Relaxed surfaces of CdTeO3 (Pbca)

Miller indices refer to the conventional cell with roughly a = 7.5 Å, b = 6.7 Å, c = 12.7 Å. A slab's termination, or an adsorbate's site, needn't be the most stable one. Unless it was free, the lattice is the bulk crystal's, which may come from another functional.

A (102) slab (24 Cd, 72 O and 24 Te atoms), relaxed in r2SCAN+rVV10:
120
Lattice="6.6002 0 0 0 19.9 0 0 0 28.9482" pbc="T T F"
O 5.644 5.226 7.582
O 4.256 15.176 7.582
Te 4.28 0.104 7.684
Te 5.62 10.054 7.684
O 5.283 1.626 7.927
O 4.617 11.576 7.927
Te 4.162 4.275 8.133
Te 5.738 14.225 8.133
O 3.055 5.791 8.528
O 4.307 9.015 8.518
O 0.245 15.741 8.528
O 5.593 18.965 8.518
Cd 0.866 5.46 8.745
Cd 2.434 15.41 8.745
O 3.001 0.465 9.051
O 0.299 10.414 9.051
Cd 0.735 0.375 9.154
Cd 2.565 10.325 9.154
O 1.288 3.386 9.36
O 2.012 13.336 9.36
O 6.498 7.227 9.626
O 3.402 17.177 9.626
Cd 4.192 7.188 9.816
Cd 5.708 17.138 9.816
O 4.683 3.938 9.906
O 5.217 13.888 9.906
O 2.333 8.416 10.363
O 0.967 18.366 10.363
Cd 4.092 1.865 10.499
Cd 5.809 11.815 10.499
O 6.379 1.491 10.751
O 3.521 11.441 10.751
Te 0.66 3.132 11.097
Te 2.64 13.082 11.097
Te 0.752 7.84 11.194
Te 2.548 17.79 11.194
O 2.271 2.392 11.695
O 1.029 12.342 11.695
O 1.39 6.173 11.765
O 1.91 16.123 11.765
O 4.715 6.827 11.972
O 5.185 16.777 11.972
O 4.259 0.686 12.411
O 5.642 10.636 12.411
Te 4.02 5.235 12.659
Te 5.88 15.185 12.659
Te 4.033 9.937 13.074
Te 5.868 19.887 13.074
Cd 2.432 1.261 13.605
O 0.118 1.596 13.603
O 5.567 4.703 13.582
Cd 0.868 11.211 13.605
O 3.182 11.546 13.603
O 4.334 14.653 13.582
Cd 0.886 5.803 13.941
Cd 2.414 15.753 13.941
O 3.134 5.948 14.173
O 1.442 9.164 14.186
O 0.167 15.898 14.173
O 1.858 19.114 14.186
O 3.467 2.788 14.775
O 4.742 9.522 14.762
O 6.434 12.738 14.775
O 5.158 19.472 14.762
Cd 5.715 2.934 15.007
Cd 4.186 12.884 15.007
O 6.482 7.141 15.345
Cd 4.168 7.476 15.343
O 3.418 17.091 15.345
Cd 5.732 17.426 15.343
O 1.034 4.034 15.366
O 2.266 13.984 15.366
Te 0.733 8.75 15.874
Te 2.567 18.7 15.874
Te 2.58 3.501 16.289
Te 0.72 13.451 16.289
O 2.342 8.051 16.538
O 0.958 18.001 16.538
O 1.885 1.909 16.976
O 1.415 11.859 16.976
O 5.21 2.564 17.183
O 4.69 12.514 17.183
O 4.329 6.345 17.254
O 5.571 16.295 17.254
Te 5.848 0.896 17.754
Te 4.052 10.846 17.754
Te 5.94 5.604 17.851
Te 3.96 15.554 17.851
O 0.221 7.245 18.198
O 3.079 17.195 18.198
Cd 2.508 6.872 18.449
Cd 0.792 16.822 18.449
O 4.267 0.321 18.585
O 5.633 10.271 18.585
O 1.917 4.798 19.042
O 1.383 14.748 19.042
Cd 2.408 1.549 19.132
Cd 0.892 11.499 19.132
O 0.102 1.51 19.322
O 3.198 11.46 19.322
O 5.312 5.351 19.588
O 4.588 15.301 19.588
Cd 5.865 8.362 19.794
Cd 4.035 18.312 19.794
O 3.599 8.272 19.897
O 6.301 18.222 19.897
Cd 5.734 3.276 20.204
Cd 4.166 13.226 20.204
O 3.545 2.946 20.42
O 1.007 9.671 20.43
O 6.355 12.896 20.42
O 2.293 19.621 20.43
Te 2.438 4.461 20.815
Te 0.862 14.411 20.815
O 1.317 7.111 21.021
O 1.983 17.061 21.021
Te 2.32 8.632 21.264
Te 0.98 18.582 21.264
O 0.956 3.51 21.366
O 2.344 13.46 21.366

A (001) slab (8 Cd, 24 O and 8 Te atoms), relaxed in r2SCAN+rVV10:
40
Lattice="6.6002 0 0 0 7.4524 0 0 0 25.7759" pbc="T T F"
O 0.896 0.211 7.115
O 4.196 3.515 7.115
O 0.18 4.666 7.385
O 3.48 6.513 7.385
Cd 2.406 4.614 7.712
Cd 5.706 6.565 7.712
Te 2.437 0.495 8.096
Te 5.738 3.231 8.096
O 5.22 0.308 9.514
O 1.92 3.418 9.514
O 5.212 4.101 9.676
O 1.912 7.078 9.676
Te 2.603 4.231 11.054
Te 5.903 6.948 11.054
Cd 2.464 0.778 11.518
Cd 5.764 2.948 11.518
O 0.189 1.02 11.743
O 3.489 2.706 11.743
O 1.028 4.065 12.049
O 4.328 7.114 12.049
O 2.272 0.338 13.727
O 5.572 3.388 13.727
O 3.112 4.746 14.033
O 6.412 6.432 14.033
Cd 0.836 4.505 14.258
Cd 4.136 6.674 14.258
Te 0.697 0.505 14.722
Te 3.997 3.221 14.722
O 4.688 0.374 16.099
O 1.388 3.352 16.099
O 4.68 4.034 16.262
O 1.38 7.144 16.262
Te 0.863 4.221 17.68
Te 4.163 6.958 17.68
Cd 0.895 0.888 18.064
Cd 4.195 2.838 18.064
O 3.12 0.939 18.391
O 6.42 2.787 18.391
O 2.404 3.937 18.661
O 5.704 7.241 18.661
